Relaxed structures: CsAlC2O6

In CsAlC2O6, a fraction x of the O atoms was replaced by S. Every composition used one cell of 10 atoms with 6 of these sites, and the atoms and the lattice relaxed.

CsAlC2O6 (R-3), relaxed in PBEsol+D3(BJ) (SIESTA):
{"group": "R-3", "cell": {"a": 4.701, "c": 19.931}, "sites": [["Al", "3b", 0, 0, 0.5], ["C", "6c", 0, 0, 0.2191], ["Cs", "3a", 0, 0, 0], ["O", "18f", 0.0325, 0.6063, 0.8883]]}

CsAlC2S2O4 (P-1), relaxed in PBEsol (our DFT code):
{"group": "P-1", "cell": {"a": 4.73, "b": 5.189, "c": 7.94, "alpha": 94.39, "beta": 98.05, "gamma": 115.3}, "sites": [["Al", "1g", 0, 0.5, 0.5], ["C", "2i", 0.4145, 0.2489, 0.6452], ["Cs", "1a", 0, 0, 0], ["O", "2i", 0.1605, 0.2823, 0.6302], ["O", "2i", 0.3139, 0.5471, 0.3595], ["S", "2i", 0.3979, 0.919, 0.695]]}

CsAlC2S2O4 (P-1), relaxed in r2SCAN (our DFT code):
{"group": "P-1", "cell": {"a": 4.719, "b": 5.198, "c": 8.141, "alpha": 93.94, "beta": 98.14, "gamma": 115.24}, "sites": [["Al", "1g", 0, 0.5, 0.5], ["C", "2i", 0.4128, 0.2467, 0.6419], ["Cs", "1a", 0, 0, 0], ["O", "2i", 0.1602, 0.282, 0.626], ["O", "2i", 0.316, 0.5531, 0.3645], ["S", "2i", 0.3933, 0.9174, 0.6942]]}

CsAlC2S3O3 (P1), relaxed in PBEsol (our DFT code):
10
Lattice="5.221 0.3703 0.1392 -2.9308 -4.6665 -0.5329 0.0173 2.2093 -7.5463" pbc="T T T"
S 1.455 -0.1 -5.378
O -0.682 -1.598 -5.218
C -0.265 -0.39 -5.109
O 4.162 0.965 -4.792
Al -0.364 -3.276 -4.359
O -2.059 -3.134 -3.526
C 2.447 -1.881 -2.835
S 0.751 -2.05 -2.591
S 3.09 -0.397 -2.187
Cs -2.547 -4.531 -0.535

CsAlC2S3O3 (P1), relaxed in r2SCAN (our DFT code):
10
Lattice="5.2382 0.3823 0.145 -2.9501 -4.6884 -0.5367 0.0166 2.232 -7.7039" pbc="T T T"
S 1.442 -0.068 -5.479
O -0.67 -1.597 -5.295
C -0.273 -0.386 -5.19
O 4.161 0.966 -4.858
Al -0.375 -3.275 -4.44
O -2.068 -3.126 -3.615
C 2.45 -1.879 -2.908
S 0.758 -2.07 -2.661
S 3.084 -0.401 -2.247
Cs -2.562 -4.529 -0.541

CsAlC2S3O3 (P1), relaxed in PBEsol+D3(BJ) (SIESTA):
10
Lattice="5.1884 0.3501 0.0943 -2.8942 -4.6164 -0.5154 0.0745 2.1524 -7.2947" pbc="T T T"
Cs -2.332 -2.283 -7.773
S 1.49 -0.173 -5.238
O -0.707 -1.607 -5.108
C -0.245 -0.4 -4.988
O 4.166 0.967 -4.726
Al -0.324 -3.274 -4.234
O -2.029 -3.168 -3.397
C 2.466 -1.903 -2.745
S 0.758 -2.022 -2.481
S 3.149 -0.423 -2.099

CsAlC2S5O (P1), relaxed in PBEsol (our DFT code):
10
Lattice="5.4409 0.1136 0.3702 -2.8182 -4.9885 -0.373 -0.4714 2.9735 -7.8937" pbc="T T T"
Cs -0.573 2.593 -7.694
S -0.935 -1.558 -5.661
S 1.381 0.237 -5.462
C -0.346 0.044 -5.311
O 4.307 1.138 -4.72
Al 2.649 1.536 -3.816
S -2.184 -3.331 -2.871
S 0.719 -1.744 -2.821
C 2.4 -1.746 -2.597
S 3.2 -0.257 -2.289

CsAlC2S5O (P1), relaxed in r2SCAN (our DFT code):
10
Lattice="5.4676 0.1092 0.3916 -2.8276 -5.0434 -0.3826 -0.5007 3.0145 -8.0001" pbc="T T T"
Cs -0.595 2.607 -7.801
S -0.928 -1.545 -5.739
S 1.37 0.281 -5.529
C -0.36 0.055 -5.369
O 4.31 1.129 -4.744
Al 2.652 1.532 -3.854
S -2.193 -3.334 -2.909
S 0.723 -1.796 -2.879
C 2.398 -1.767 -2.639
S 3.164 -0.264 -2.306

CsAlC2S5O (P1), relaxed in PBEsol+D3(BJ) (SIESTA):
10
Lattice="5.3941 0.0994 0.3758 -2.7817 -4.945 -0.3822 -0.4922 2.9366 -7.7368" pbc="T T T"
Cs -0.625 2.523 -7.527
S -0.957 -1.563 -5.6
S 1.401 0.208 -5.4
C -0.338 0.036 -5.235
O 4.281 1.141 -4.622
Al 2.604 1.512 -3.732
S -2.181 -3.339 -2.79
S 0.685 -1.706 -2.765
C 2.376 -1.741 -2.525
S 3.193 -0.252 -2.194

CsAlC2S6 (R-3), relaxed in PBEsol (our DFT code):
{"group": "R-3", "cell": {"a": 5.725, "c": 25.045}, "sites": [["Al", "3b", 0, 0, 0.5], ["C", "6c", 0, 0, 0.2208], ["Cs", "3a", 0, 0, 0], ["S", "18f", 0.0086, 0.3033, 0.2227]]}

CsAlC2S6 (R-3), relaxed in PBEsol+D3(BJ) (SIESTA):
{"group": "R-3", "cell": {"a": 5.67, "c": 24.816}, "sites": [["Al", "3b", 0, 0, 0.5], ["C", "6c", 0, 0, 0.2215], ["Cs", "3a", 0, 0, 0], ["S", "18f", 0.0027, 0.3058, 0.2235]]}
